Relaxed crystal structures

Co3ZrO5 (P21/m), relaxed in r2SCAN+U:
{"group": "P2_1/m", "cell": {"a": 2.995, "b": 12.456, "c": 5.161, "beta": 106.77}, "sites": [["Co", "2a", 0, 0, 0], ["Co", "4f", 0.2705, 0.1031, 0.5365], ["Zr", "2e", 0.5283, 0.25, 0.039], ["O", "2e", 0.1771, 0.25, 0.3354], ["O", "4f", 0.0715, 0.6501, 0.1608], ["O", "4f", 0.3588, 0.5538, 0.7256]]}

Co3ZrO5 (Pc), relaxed in r2SCAN+U:
{"group": "Pc", "cell": {"a": 29.491, "b": 5.452, "c": 5.257, "beta": 91.98}, "sites": [["Zr", "2a", 0.0461, 0.8016, 0.177], ["Zr", "2a", 0.1199, 0.7052, 0.7064], ["Zr", "2a", 0.2135, 0.7948, 0.0698], ["Zr", "2a", 0.2877, 0.6991, 0.5999], ["O", "2a", 0.0178, 0.1122, 0.3023], ["O", "2a", 0.0723, 0.5171, 0.4286], ["O", "2a", 0.0939, 0.9887, 0.4578], ["O", "2a", 0.1529, 0.3957, 0.5693], ["O", "2a", 0.1807, 0.105, 0.2068], ["O", "2a", 0.2401, 0.5148, 0.3214], ["O", "2a", 0.2612, 0.9843, 0.3452], ["O", "2a", 0.3169, 0.3835, 0.4666], ["O", "2a", 0.3542, 0.8411, 0.5324], ["Co", "2a", 0.3598, 0.8186, 0.1531], ["O", "2a", 0.4159, 0.3336, 0.5444], ["Co", "2a", 0.411, 0.3257, 0.1663], ["O", "2a", 0.4681, 0.8279, 0.5594], ["Co", "2a", 0.4704, 0.8307, 0.1824], ["O", "2a", 0.5261, 0.3277, 0.5688], ["Co", "2a", 0.5244, 0.331, 0.191], ["O", "2a", 0.5807, 0.8264, 0.5804], ["Co", "2a", 0.5817, 0.8321, 0.2032], ["O", "2a", 0.6377, 0.3264, 0.5913], ["Co", "2a", 0.6367, 0.3321, 0.2136], ["O", "2a", 0.6927, 0.8264, 0.6022], ["Co", "2a", 0.6936, 0.8322, 0.2249], ["O", "2a", 0.7497, 0.3263, 0.6138], ["Co", "2a", 0.7486, 0.3322, 0.2362], ["O", "2a", 0.8043, 0.8274, 0.6237], ["Co", "2a", 0.8059, 0.8312, 0.2465], ["O", "2a", 0.8624, 0.3272, 0.6374], ["Co", "2a", 0.8598, 0.3315, 0.2596], ["O", "2a", 0.9145, 0.8334, 0.643], ["Co", "2a", 0.9194, 0.8271, 0.2692], ["O", "2a", 0.977, 0.3399, 0.6809], ["Co", "2a", 0.9674, 0.3282, 0.2942]]}

Co3ZrO5 (P21/c), relaxed in r2SCAN+U:
{"group": "P2_1/c", "cell": {"a": 24.863, "b": 5.965, "c": 5.282, "beta": 89}, "sites": [["Zr", "4e", 0.0527, 0.4194, 0.6441], ["Zr", "4e", 0.1495, 0.9229, 0.6368], ["Co", "4e", 0.2517, 0.3731, 0.935], ["Co", "4e", 0.2528, 0.879, 0.9569], ["Co", "4e", 0.3512, 0.3758, 0.2682], ["Co", "4e", 0.3515, 0.8737, 0.27], ["Co", "4e", 0.4503, 0.3749, 0.5908], ["Co", "4e", 0.4504, 0.8752, 0.5907], ["O", "4e", 0.0074, 0.3497, 0.3191], ["O", "4e", 0.0963, 0.3611, 0.9699], ["O", "4e", 0.1065, 0.8623, 0.9706], ["O", "4e", 0.199, 0.8504, 0.3152], ["O", "4e", 0.2078, 0.3792, 0.2699], ["O", "4e", 0.3026, 0.3771, 0.6077], ["O", "4e", 0.3017, 0.8753, 0.6044], ["O", "4e", 0.4006, 0.3746, 0.9326], ["O", "4e", 0.4007, 0.8751, 0.9324], ["O", "4e", 0.5, 0.375, 0.2501]]}

Co3ZrO5 (Pca21), relaxed in r2SCAN+U:
{"group": "Pca2_1", "cell": {"a": 5.453, "b": 29.515, "c": 5.193}, "sites": [["Zr", "4a", 0.5401, 0.0452, 0.028], ["Zr", "4a", 0.451, 0.1202, 0.5415], ["O", "4a", 0.8751, 0.0142, 0.1453], ["O", "4a", 0.2612, 0.0728, 0.2783], ["O", "4a", 0.7292, 0.0928, 0.2827], ["O", "4a", 0.1303, 0.149, 0.4069], ["O", "4a", 0.5895, 0.1868, 0.4613], ["Co", "4a", 0.5692, 0.193, 0.0776], ["O", "4a", 0.0829, 0.2491, 0.4588], ["Co", "4a", 0.0754, 0.2443, 0.0782], ["O", "4a", 0.5768, 0.3016, 0.4634], ["Co", "4a", 0.5805, 0.304, 0.0823], ["O", "4a", 0.0769, 0.3599, 0.4611], ["Co", "4a", 0.0806, 0.3583, 0.0801], ["O", "4a", 0.5756, 0.4149, 0.4624], ["Co", "4a", 0.5822, 0.4159, 0.0819], ["O", "4a", 0.0758, 0.4721, 0.4608], ["Co", "4a", 0.0838, 0.4715, 0.0769]]}

Co3ZrO5 (P21/c), relaxed in r2SCAN+U+rVV10:
{"group": "P2_1/c", "cell": {"a": 24.814, "b": 5.944, "c": 5.258, "beta": 88.85}, "sites": [["Zr", "4e", 0.0529, 0.4211, 0.6441], ["Zr", "4e", 0.1497, 0.9247, 0.6352], ["Co", "4e", 0.252, 0.3733, 0.9368], ["Co", "4e", 0.2526, 0.8795, 0.9587], ["Co", "4e", 0.3513, 0.3759, 0.2692], ["Co", "4e", 0.3516, 0.8735, 0.271], ["Co", "4e", 0.4503, 0.3749, 0.5911], ["Co", "4e", 0.4504, 0.8752, 0.5909], ["O", "4e", 0.0076, 0.3497, 0.3178], ["O", "4e", 0.0969, 0.3583, 0.9677], ["O", "4e", 0.1062, 0.8594, 0.968], ["O", "4e", 0.1992, 0.8513, 0.3124], ["O", "4e", 0.2078, 0.3776, 0.2724], ["O", "4e", 0.3028, 0.3771, 0.609], ["O", "4e", 0.3016, 0.8755, 0.606], ["O", "4e", 0.4006, 0.3748, 0.9331], ["O", "4e", 0.4007, 0.875, 0.9329], ["O", "4e", 0.5, 0.375, 0.2501]]}

Co3ZrO5 (Pc), relaxed in r2SCAN+U+rVV10:
{"group": "Pc", "cell": {"a": 29.441, "b": 5.425, "c": 5.22, "beta": 91.45}, "sites": [["Zr", "2a", 0.0461, 0.7982, 0.189], ["Zr", "2a", 0.121, 0.708, 0.6953], ["Zr", "2a", 0.2149, 0.7934, 0.0522], ["Zr", "2a", 0.2891, 0.7004, 0.5797], ["O", "2a", 0.0164, 0.1153, 0.044], ["O", "2a", 0.0727, 0.5063, 0.9293], ["O", "2a", 0.0944, 0.0001, 0.4348], ["O", "2a", 0.1542, 0.3944, 0.5569], ["O", "2a", 0.182, 0.1066, 0.1872], ["O", "2a", 0.2413, 0.5141, 0.3044], ["O", "2a", 0.2626, 0.9845, 0.324], ["O", "2a", 0.3181, 0.3823, 0.4466], ["O", "2a", 0.3557, 0.8408, 0.5102], ["Co", "2a", 0.3617, 0.8174, 0.1309], ["O", "2a", 0.4175, 0.3344, 0.516], ["Co", "2a", 0.4127, 0.3251, 0.1369], ["O", "2a", 0.47, 0.828, 0.5286], ["Co", "2a", 0.4723, 0.8312, 0.1504], ["O", "2a", 0.5279, 0.328, 0.5342], ["Co", "2a", 0.5265, 0.3311, 0.1554], ["O", "2a", 0.583, 0.8265, 0.5431], ["Co", "2a", 0.5838, 0.8324, 0.1646], ["O", "2a", 0.6398, 0.3266, 0.5507], ["Co", "2a", 0.6392, 0.3323, 0.1719], ["O", "2a", 0.6954, 0.8266, 0.5585], ["Co", "2a", 0.696, 0.8322, 0.18], ["O", "2a", 0.7523, 0.3265, 0.5673], ["Co", "2a", 0.7514, 0.3324, 0.1885], ["O", "2a", 0.8073, 0.8281, 0.574], ["Co", "2a", 0.8088, 0.8309, 0.1957], ["O", "2a", 0.8653, 0.3283, 0.585], ["Co", "2a", 0.8629, 0.331, 0.2062], ["O", "2a", 0.9176, 0.8352, 0.5871], ["Co", "2a", 0.9226, 0.8245, 0.2096], ["O", "2a", 0.9796, 0.3425, 0.5991], ["Co", "2a", 0.9734, 0.3163, 0.2183]]}
